Relaxed surfaces of La3MgAlS7 (P63)

Miller indices refer to the conventional cell with roughly a = 10.3 Å, c = 6.0 Å. A slab's termination, or an adsorbate's site, needn't be the most stable one. Unless it was free, the lattice is the bulk crystal's, which may come from another functional.

A (10-11) slab (6 Al, 18 La, 6 Mg and 42 S atoms), relaxed in r2SCAN with the first 28 atoms held:
72
Lattice="10.251 0 0 5.1255 10.7806 0 0 0 30.7058" pbc="T T F"
La 10.748 2.411 12.44
S 11.904 8.122 12.57
S 5.125 10.315 12.813
S 8.306 7.706 12.857
S 5.125 3.706 13.652
La 3.139 5.874 13.767
La 7.609 5.166 14.255
La 12.893 10.358 14.392
S 8.643 2.311 14.546
S 10.542 5.348 14.481
Mg 10.251 7.904 14.529
S 9.959 10.504 14.642
S 1.933 1.847 14.865
La 7.112 9.65 14.88
S 5.451 7.093 14.965
Al 10.251 1.744 16.02
La 4.629 2.333 16.207
S 12.196 8.146 16.267
S 15.051 10.335 16.445
S 3.193 4.8 16.545
S 8.598 7.731 16.553
S 6.733 4.336 16.864
Al 5.125 5.916 16.859
Mg 10.251 9.639 17.048
La 10.748 5.881 17.476
S 6.779 0.811 17.607
S 10.251 3.004 17.849
S 3.181 0.396 17.893
S 8.075 4.332 7.985
S 5.213 0.058 8.578
La 2.986 1.555 9.043
La 7.446 1.76 9.238
S 13.763 9.69 9.433
S 10.478 1.993 9.487
Mg 10.003 4.372 9.479
S 10.042 6.975 9.601
S 7.175 9.299 9.651
S 5.105 3.506 9.805
La 7.238 6.207 9.847
La 12.816 7.185 9.927
Al 5.248 9.251 10.813
La 9.789 9.622 11.144
S 12.163 4.707 11.254
S 4.935 7 11.349
S 8.5 4.286 11.562
S 6.708 0.927 11.838
S 3.166 1.21 11.756
Al 5.062 2.467 11.811
Mg 10.193 6.119 12.058
S 5.133 7.267 18.633
La 13.361 9.467 18.827
La 7.649 8.606 19.294
S 10.576 8.713 19.414
Mg 5.119 0.587 19.514
S 4.759 3.152 19.536
La 7.8 3.124 19.646
S 8.7 5.839 19.627
La 1.951 2.361 19.934
S 12.239 5.326 19.969
S 5.484 10.616 20.032
S 7.143 0.633 21.077
La 4.751 5.754 21.073
Al 10.299 5.314 21.22
S 10.011 3.112 21.531
S 3.635 0.439 21.667
Al 5.219 9.21 21.664
S 13.531 8.251 21.799
Mg 5.361 2.164 21.888
S 6.827 7.84 21.981
La 10.771 9.162 22.203
S 6.451 4.14 22.408
S 10.373 6.637 22.96

A (20-21) slab (12 Al, 36 La, 12 Mg and 84 S atoms), relaxed in r2SCAN with the first 52 atoms held:
144
Lattice="15.9599 0 0 -6.5842 19.416 0 0 0 26.4173" pbc="T T F"
S 7.38 0.449 11.412
S 4.087 10.157 11.412
S 10.785 1.912 11.528
S 7.493 11.62 11.528
S 0.485 1.862 11.734
Mg 8.334 2.826 11.651
S -2.807 11.57 11.734
Mg 5.042 12.534 11.651
S 5.943 3.761 11.821
S 2.651 13.469 11.821
S 9.349 5.224 11.936
S 6.057 14.932 11.936
S -1.983 8.111 12.19
S -5.275 17.819 12.19
La 13.675 1.847 12.5
La 10.382 11.555 12.5
S 12.942 4.697 12.688
Al 3.304 6.533 12.714
S 9.65 14.405 12.688
Al 0.012 16.241 12.714
S 1.588 7.991 12.789
S -1.704 17.699 12.789
S 2.411 4.532 13.245
La 11.339 7.16 13.196
S -0.881 14.24 13.245
La 8.047 16.868 13.196
Al 0.96 0.326 13.313
La 5.273 1.264 13.308
La -0.26 5.848 13.293
Al -2.332 10.034 13.313
La 1.981 10.972 13.308
La -3.552 15.556 13.293
Mg 10.678 3.621 13.447
La 6.341 9.66 13.405
Mg 7.386 13.329 13.447
La 3.049 19.368 13.405
S 5.007 7.11 14.019
S 1.715 16.818 14.019
La 7.298 5.265 14.101
S 8.549 7.968 14.128
La 4.006 14.973 14.101
S 5.257 17.676 14.128
S 8.474 2.566 14.254
S 5.182 12.274 14.254
S 14.995 0.016 14.443
S 11.703 9.724 14.443
S 2.663 0.903 14.618
S -0.629 10.611 14.618
S 12.067 2.039 15.005
S 8.775 11.747 15.005
S -0.487 3.502 15.12
S -3.779 13.209 15.12
Mg 0.665 11.21 7.794
S 6.228 0.167 8.036
Mg 3.644 1.165 7.975
S 2.754 9.875 7.976
S 11.481 0.227 8.095
S 8.201 9.902 8.061
S -1.664 11.29 8.142
S -3.774 18.256 8.103
S 1.396 2.14 8.269
S 4.737 3.575 8.355
S 1.439 13.399 8.375
S 9.098 6.383 8.535
S 5.796 16.124 8.567
La 8.959 0.238 9.048
S 8.34 3.044 9.13
S 12.779 6.56 9.069
La 5.736 9.989 9.065
S 5.005 12.736 9.115
S 9.386 16.157 9.251
Al 8.778 8.358 9.543
S 13.522 3.048 9.617
La 10.873 4.318 9.631
La 6.626 5.37 9.573
S 10.24 12.649 9.628
La 7.58 14.034 9.641
Al 5.53 18.129 9.581
La -5.926 19.175 9.612
Mg 6.003 1.967 9.726
Al 14.222 5.069 9.707
La 3.369 15.185 9.655
La -2.909 9.449 9.768
Mg 2.725 11.755 9.772
Al 10.896 14.698 9.781
La -1.723 17.907 9.871
La 1.759 8.237 10.017
La 2.571 3.59 10.277
S 0.27 5.674 10.353
La -0.7 13.315 10.363
S -3.025 15.183 10.414
S 3.824 6.399 10.501
S 0.509 16.048 10.497
S 3.844 1.044 10.833
S 6.915 8.021 10.838
S 0.58 10.703 10.801
S 3.652 17.759 10.889
S 10.48 8.978 10.989
S 7.256 18.724 10.98
Mg 12.994 4.359 15.312
S 1.907 13.174 15.35
Mg 9.735 14.053 15.315
S 5.205 3.528 15.351
S 7.272 15.089 15.428
S 10.615 5.315 15.493
S -1.844 6.828 15.54
S -5.082 16.489 15.683
La 2.475 3.448 15.941
S 2.75 9.66 15.882
S 5.953 0.048 15.962
La -0.93 13.138 16.178
Al 8.089 8.13 16.349
Al 4.706 17.803 16.326
S 6.338 9.588 16.446
S 2.98 19.298 16.43
La 4.458 7.494 16.7
La 1.043 17.179 16.666
La 9.72 2.704 16.767
La 0.01 8.957 16.83
La 6.647 12.483 16.807
La -3.328 18.641 16.812
La 14.342 1.338 16.868
Mg -0.616 5.194 16.941
S 7.008 6.227 16.87
S 3.629 15.931 16.873
S -1.654 16.08 16.89
Al 5.724 2.067 17.046
S 1.641 6.156 17.022
La 11.368 11.17 17.049
Al 2.546 11.715 16.988
Mg -3.861 14.65 17.224
La 8.7 16.694 17.438
La 12.027 6.97 17.515
S 9.799 8.705 17.672
S 6.392 18.41 17.671
S 13.311 4.188 17.895
S 9.613 13.949 17.858
S -6.038 19.203 17.874
S 3.685 1.828 17.994
S -2.555 9.203 18.04
S 0.579 11.398 18.032
S 7.487 2.591 18.242
S 4.333 12.241 18.151
S -2.763 12.797 18.317

A (0001) slab (4 Al, 12 La, 4 Mg and 28 S atoms), relaxed in r2SCAN with the first 21 atoms held:
48
Lattice="10.251 0 0 -5.1255 8.8776 0 0 0 28.7092" pbc="T T F"
La 7.112 1.239 12.203
La 2.642 2.099 12.203
La 5.622 5.54 12.203
S -0.292 2.077 12.493
S 3.472 7.587 12.493
S -3.181 8.091 12.493
S 4.8 0.915 13.881
S 7.058 3.7 13.881
S 3.518 4.263 13.881
S 0 5.918 13.936
Mg 0 0 13.983
Al 5.125 2.959 14.773
La -0.497 3.338 15.261
La 2.483 6.779 15.261
La -1.986 7.639 15.261
S 8.306 0.786 15.551
S 1.653 1.291 15.551
S 5.417 6.8 15.551
S 1.608 4.615 16.939
S -1.933 5.178 16.939
S 0.325 7.962 16.939
S 0 5.918 8.012
La -0.217 3.324 9.356
La 2.356 7.028 9.356
La -2.138 7.404 9.356
S 8.271 0.946 9.485
S 1.809 1.241 9.485
S 5.296 6.69 9.485
Mg 0 0 10.694
S 1.725 4.705 10.912
S -1.914 5.031 10.912
S 0.189 8.019 10.912
S 5.125 2.959 11.022
Al 0 5.918 11.71
Mg 0 0 16.995
S 5.125 2.959 17.019
Al 0 5.918 17.572
La 7.145 1.262 18.288
La 2.646 2.059 18.288
La 5.586 5.557 18.288
S -0.274 2.071 18.694
S 3.469 7.604 18.694
S -3.194 8.08 18.694
Mg 0 0 19.803
S 4.824 0.867 20.073
S 7.088 3.744 20.073
S 3.465 4.267 20.073
Al 5.125 2.959 20.471

A (11-20) slab (6 Al, 18 La, 6 Mg and 42 S atoms), relaxed in r2SCAN+rVV10:
72
Lattice="6.0637 0 0 0 17.6932 0 0 0 31.1208" pbc="T T F"
La 5.844 10.954 8.174
S 1.514 3.576 8.458
S 0.077 8.156 8.509
S 3.09 10.319 8.724
S 4.748 13.445 8.708
La 5.909 1.297 8.885
La 0.063 5.678 9.992
S 4.687 16.839 9.994
S 3.227 6.688 10.184
Mg 1.7 8.809 10.292
Al 5.591 14.763 10.314
Mg 4.601 8.779 10.388
S 1.723 14.785 10.395
Al 2.422 3.069 10.459
S 4.652 3.11 10.51
S 1.644 0.987 10.843
S 0.129 10.934 10.819
La 2.998 12.269 10.905
S 1.563 4.306 12.099
S 0.193 7.575 12.101
S 3.201 9.644 12.332
S 4.695 14.071 12.295
La 3.003 16.437 12.346
La 5.991 2.158 13.06
La 2.994 6.796 13.07
La 5.986 10.067 13.585
S 1.618 12.523 13.6
S 0.184 16.965 13.597
S 3.212 1.318 13.926
S 4.624 4.605 13.993
La 6.031 14.374 14.99
S 3.211 15.603 15.191
S 4.656 7.958 15.255
Al 2.499 11.783 15.53
Mg 1.666 0.007 15.55
S 1.678 5.876 15.567
Al 5.531 5.91 15.59
S 4.71 11.817 15.554
Mg 4.697 17.686 15.571
S 0.179 2.091 15.93
S 1.624 9.735 15.866
La 2.999 3.319 16.131
S 1.592 13.088 17.128
S 0.18 16.375 17.195
S 3.216 0.728 17.524
S 4.65 5.17 17.521
La 2.954 7.626 17.535
La 6.026 10.897 18.051
La 2.959 15.535 18.061
La 6.035 1.256 18.774
S 1.664 3.622 18.826
S 0.169 8.049 18.789
S 3.225 10.119 19.02
S 4.595 13.387 19.022
La 6.03 5.425 20.215
S 3.161 6.759 20.302
S 4.676 16.706 20.277
S 1.62 14.583 20.61
S 4.755 2.908 20.725
Mg 1.57 8.914 20.733
Al 5.454 14.624 20.662
Al 2.559 2.93 20.807
Mg 4.732 8.884 20.829
S 0.195 11.005 20.937
S 1.655 0.854 21.127
La 3.095 12.015 21.128
La 2.877 16.396 22.236
S 1.716 4.248 22.413
S 0.058 7.374 22.397
S 3.109 9.537 22.611
S 4.546 14.118 22.662
La 2.812 6.739 22.947

A (21-31) slab (8 Al, 24 La, 8 Mg and 56 S atoms), relaxed in r2SCAN+rVV10 with the first 40 atoms held:
96
Lattice="11.8793 0 0 -1.7982 15.754 0 0 0 27.0975" pbc="T T F"
S 10.497 1.237 11.443
La 1.172 2.736 11.44
S 5.471 6.212 11.356
Al 4.673 0.109 11.726
S 7.273 3.011 11.699
Mg 7.939 5.493 11.816
La 3.036 7.958 11.995
S 8.571 8.022 11.966
S 5.346 9.796 12.221
S 7.875 13.629 12.203
S 10.373 4.821 12.308
S -1.1 11.468 12.308
S 0.206 7.982 12.417
La 3.752 12.399 12.486
S 2.301 5.082 12.625
S 3.543 1.685 12.796
S 4.713 15.189 12.84
La 7.986 10.867 12.941
Mg 6.391 7.65 13.28
La 5.006 4.142 13.421
S -0.953 14.818 13.676
La 9.24 2.609 13.876
Al 8.815 14.207 14.166
S 0.365 2.561 14.295
S 2.376 10.526 14.284
S 7.402 5.551 14.371
La 9.956 7.051 14.368
S 4.178 7.325 14.627
Al 1.578 4.424 14.654
Mg 4.843 9.808 14.744
La -0.059 12.272 14.923
S 5.476 12.336 14.894
S 6.578 2.19 15.131
S 2.251 14.111 15.149
S 9.483 0.029 15.236
S 7.277 9.135 15.236
S 8.99 12.296 15.345
La 2.455 0.96 15.414
S -0.794 9.397 15.554
S 0.448 5.999 15.724
S 1.349 12.262 7.269
S 5.492 5.981 7.812
La 1.926 9.832 8.187
S 8.683 1.916 8.41
S 4.827 9.532 8.362
La 2.005 14.385 8.737
Mg 11.117 1.117 8.795
S 8.545 14.518 8.797
La 6.41 3.462 9.012
S -0.093 3.761 9.135
S -0.734 9.149 9.157
Al 3.922 5.64 9.284
S 1.617 0.449 9.416
S 8.569 5.556 9.359
S 2.214 7.043 9.386
Al 5.783 11.177 9.432
La 6.987 7.955 9.483
S 5.494 0.673 9.665
S 3.673 3.554 9.815
S 4.711 13.043 9.782
S 7.846 10.741 9.888
La -0.608 6.403 10.101
Mg 9.607 3.33 10.222
La 6.421 15.505 10.321
S 2.108 10.504 10.849
La -1.536 14.141 10.849
Al -0.045 9.841 11.18
S 1.589 13.983 11.475
S 3.37 3.688 15.777
La 4.895 15.158 15.828
Mg 3.283 11.869 16.325
La 1.906 8.474 16.567
S 9.624 3.368 16.73
La 5.989 7.052 16.815
Al 7.429 2.832 17.129
S 9.022 6.799 17.214
S 4.427 9.725 17.284
La 6.581 11.611 17.328
S -0.817 15.008 17.423
Al 10.16 8.714 17.545
S 1.01 11.82 17.642
Mg 2.008 14.131 17.664
La 10.266 0.73 17.844
S 4.321 13.35 18.023
S 4.028 0.896 18.067
S 6.379 4.496 18.193
La 11.231 5.336 18.154
S 3.359 6.491 18.154
S 7.575 0.935 18.28
La 10.19 12.409 18.341
La 3.705 3.882 18.504
S 8.749 10.098 18.631
S 7.94 13.809 18.748
S 0.041 8.012 18.761
Mg 1.865 0.86 18.907
S 0.734 2.884 19.081

A (10-10) slab (4 Al, 12 La, 4 Mg and 28 S atoms), relaxed in r2SCAN+rVV10:
48
Lattice="6.0637 0 0 0 10.2152 0 0 0 32.9842" pbc="T T F"
S 4.831 1.951 7.941
S 4.769 8.251 8.345
La 5.738 5.723 8.918
Al 5.554 0.107 8.993
S 1.705 10.188 9.122
S 3.086 5.37 9.83
La 3.051 2.296 9.985
La 2.993 8.296 10.74
S 0.161 3.532 10.774
S 4.704 0.279 11.152
S 0.115 7.034 11.303
Mg 1.64 5.093 12.071
Mg 4.669 5.07 12.129
S 3.197 3.145 12.841
S 1.605 9.867 12.977
La 6.013 1.963 13.271
S 3.18 6.738 13.308
S 0.161 4.802 14.176
La 5.973 7.74 14.165
S 4.688 0.006 15.018
Al 2.473 10.204 15.021
La 2.956 4.604 15.394
S 1.589 1.927 15.752
S 1.582 8.592 16.324
S 4.613 6.731 16.66
S 4.621 3.181 17.232
La 5.988 0.503 17.59
S 1.656 5.102 17.966
Al 5.504 5.119 17.963
S 3.193 0.305 18.808
La 2.941 7.583 18.819
La 2.981 3.145 19.713
S 0.148 8.585 19.676
S 4.637 5.456 20.007
S 0.165 1.962 20.143
Mg 1.637 0.037 20.855
Mg 4.671 0.014 20.913
S 3.147 8.288 21.681
S 1.672 4.829 21.832
S 3.193 1.575 22.21
La 6.025 7.027 22.245
La 0.019 2.811 22.999
S 0.054 9.953 23.154
S 4.736 5.135 23.862
Al 2.522 5 23.992
La 2.707 9.6 24.066
S 1.737 7.072 24.64
S 1.799 3.156 25.044

A (11-20) slab (8 Al, 24 La, 8 Mg and 56 S atoms), relaxed in r2SCAN+rVV10 with the first 36 atoms held:
96
Lattice="6.0637 0 0 0 17.6932 0 0 0 36.2284" pbc="T T F"
La 5.999 14.37 15.069
S 4.633 7.946 15.242
S 3.205 15.612 15.265
Mg 1.657 0 15.56
Mg 4.688 0 15.56
S 1.663 5.898 15.56
Al 5.513 5.898 15.56
Al 2.481 11.795 15.56
S 4.695 11.795 15.56
S 0.173 2.081 15.856
S 1.601 9.747 15.879
La 2.967 3.324 16.051
S 1.601 13.095 17.176
S 0.173 16.397 17.215
S 3.205 0.785 17.511
S 4.633 5.149 17.494
La 2.967 7.61 17.544
La 5.999 10.934 18.035
La 2.967 15.606 18.193
La 5.999 1.237 18.684
S 1.601 3.698 18.735
S 0.173 8.062 18.718
S 3.205 10.143 19.013
S 4.633 13.444 19.053
La 5.999 5.523 20.177
S 4.633 16.793 20.35
S 3.205 6.765 20.372
Al 2.481 2.949 20.668
S 4.695 2.949 20.668
Mg 1.657 8.847 20.668
Mg 4.688 8.847 20.668
S 1.663 14.744 20.668
Al 5.513 14.744 20.668
S 1.601 0.9 20.986
S 0.173 10.928 20.964
La 2.967 12.17 21.159
La 5.822 10.966 8.188
S 1.489 3.556 8.45
S 0.056 8.161 8.511
S 3.072 10.325 8.735
S 4.726 13.451 8.739
La 5.897 1.265 8.875
La 0.053 5.671 9.984
S 4.673 16.842 10.052
S 3.205 6.685 10.174
Mg 1.681 8.808 10.292
Al 2.405 3.048 10.445
Mg 4.583 8.777 10.391
S 1.705 14.775 10.405
Al 5.571 14.759 10.356
S 4.635 3.101 10.475
S 1.64 0.96 10.825
S 0.113 10.932 10.831
La 2.977 12.265 10.93
S 1.546 4.281 12.091
S 0.174 7.568 12.097
S 3.178 9.638 12.341
S 4.681 14.05 12.333
La 2.971 16.394 12.39
La 5.96 2.112 13.005
La 2.975 6.789 13.055
La 5.984 10.064 13.589
S 1.598 12.542 13.633
S 0.181 16.931 13.612
S 3.204 1.296 13.899
S 4.618 4.598 13.955
S 1.587 4.249 22.274
S 0.172 7.55 22.33
S 3.213 9.608 22.616
S 4.63 13.997 22.595
La 2.952 16.476 22.639
La 6.007 2.057 23.174
La 2.928 6.735 23.224
La 6.003 10.146 23.839
S 1.649 12.489 23.896
S 0.147 16.901 23.887
S 3.206 1.279 24.131
S 4.578 4.565 24.138
La 6.009 14.275 25.299
S 4.672 7.887 25.403
S 3.145 15.608 25.397
Mg 1.551 0.07 25.837
S 1.603 5.745 25.754
Al 5.437 5.799 25.783
S 4.737 11.764 25.824
Mg 4.713 0.038 25.937
Al 2.54 11.781 25.872
S 0.174 2.162 26.054
La 3.084 3.175 26.244
S 1.641 9.698 26.176
La 2.865 7.582 27.353
S 1.694 13.089 27.489
S 0.04 16.215 27.493
S 3.088 0.685 27.718
S 4.521 5.291 27.779
La 2.79 15.574 28.04

A (21-31) slab (12 Al, 36 La, 12 Mg and 84 S atoms), relaxed in r2SCAN+rVV10 with the first 50 atoms held:
144
Lattice="11.8793 0 0 -1.7982 15.754 0 0 0 32.9536" pbc="T T F"
La 5.006 4.142 13.421
S -0.953 14.818 13.676
La 9.24 2.609 13.876
Al 8.815 14.207 14.166
S 0.365 2.561 14.295
S 2.376 10.526 14.284
S 7.402 5.551 14.371
La 9.956 7.051 14.368
S 4.178 7.325 14.627
Al 1.578 4.424 14.654
Mg 4.843 9.808 14.744
La -0.059 12.272 14.923
S 5.476 12.336 14.894
S 6.578 2.19 15.131
S 2.251 14.111 15.149
S 9.483 0.029 15.236
S 7.277 9.135 15.236
S 8.99 12.296 15.345
La 2.455 0.96 15.414
S -0.794 9.397 15.554
S 0.448 5.999 15.724
S 3.416 3.75 15.768
La 4.891 15.181 15.869
Mg 3.296 11.965 16.208
La 1.911 8.456 16.35
S 9.63 3.379 16.604
La 6.144 6.924 16.804
Al 7.518 2.768 17.095
S 9.149 6.875 17.223
S -0.719 14.841 17.212
S 4.307 9.866 17.299
La 6.861 11.365 17.296
Al 10.362 8.738 17.583
S 1.083 11.64 17.555
Mg 1.748 14.122 17.672
S 4.179 0.897 17.822
La 10.523 0.833 17.851
S 0.954 2.671 18.077
S 3.483 6.504 18.059
S 6.388 4.343 18.164
S 4.182 13.45 18.164
S 7.693 0.857 18.274
La 11.239 5.274 18.342
S 7.99 13.711 18.482
S 0.321 8.064 18.696
S 9.232 10.314 18.652
La 3.594 3.742 18.797
Mg 1.999 0.525 19.136
La -1.185 12.771 19.278
S 6.534 7.693 19.532
S 1.434 12.163 7.269
S 5.581 5.912 7.844
La 1.958 9.721 8.214
S 8.793 1.868 8.45
S 4.809 9.371 8.604
Mg 11.19 1.06 8.82
La 2.113 14.242 8.785
S 8.622 14.467 8.804
La 6.525 3.414 9.003
S 0.006 3.67 9.22
S -0.715 8.984 9.202
S 1.688 0.363 9.396
S 8.721 5.495 9.401
Al 4.091 5.678 9.446
S 2.273 6.968 9.43
La 7.168 7.91 9.381
S 5.579 0.623 9.64
Al 5.694 10.956 9.848
S 7.862 10.706 9.894
S 4.746 12.957 9.856
S 3.871 3.571 10.01
La -0.438 6.277 10.249
Mg 9.7 3.254 10.301
La 6.502 15.419 10.317
S 2.089 10.53 10.839
La -1.517 14.106 10.895
Al -0.022 9.775 11.182
S 5.473 6.415 11.323
La 1.372 2.539 11.391
S 10.555 1.19 11.543
S 1.622 14.036 11.519
Al 4.81 0.112 11.719
S 7.324 3.099 11.722
Mg 8.065 5.477 11.813
La 3.034 8.044 12.019
S 8.551 8.008 12.021
S 5.322 9.972 12.194
S -1.049 11.449 12.236
S 7.833 13.57 12.258
S 10.397 4.841 12.502
S 0.247 7.988 12.537
La 3.748 12.506 12.546
S 2.285 5.089 12.639
La 8.087 10.826 12.847
S 4.825 15.195 12.84
S 3.698 1.605 12.925
Mg 6.432 7.668 13.296
La 3.016 11.331 19.728
Al 4.43 7.1 20.01
La 5.489 0.08 20.22
S 6.02 11.168 20.234
S 1.222 14.179 20.247
S 9.918 3.362 20.261
Al 7.171 13.076 20.449
S 11.677 0.145 20.503
Mg 0.51 2.646 20.598
La 7.609 5.103 20.608
S 1.172 5.195 20.644
S 9.766 7.025 20.99
S 0.351 10.88 21.033
S 2.966 1.99 21.051
S 3.307 8.699 21.055
La 8.206 9.5 21.155
S 4.713 5.246 21.326
S 6.134 14.744 21.501
S 8.976 12.308 21.581
S 6.658 2.375 21.652
La 0.548 8.076 21.697
Mg 10.861 4.731 22.209
La 9.398 1.382 22.538
S 3.439 12.004 22.582
La -0.186 15.674 22.686
Al 1.257 11.482 23.022
S 0.131 2.602 23.135
S 2.831 15.422 23.1
La 2.271 4.53 23.163
S 6.74 7.873 23.244
S 8.609 4.712 23.455
Mg 9.536 7.019 23.514
Al 5.724 1.567 23.571
La 4.145 9.351 23.671
S 0.007 6.253 23.839
S 9.781 9.522 23.855
La 5.093 13.955 23.941
S 9.039 15.12 24.021
La 5.877 5.219 24.05
S 1.443 9.561 24.128
S 0.19 13.131 24.08
La 9.385 12.493 24.288
S 4.325 2.989 24.601
S 3.646 6.687 24.577
S 7.519 0.842 24.719
Mg 7.615 9.491 24.697
S 6.455 11.5 24.89
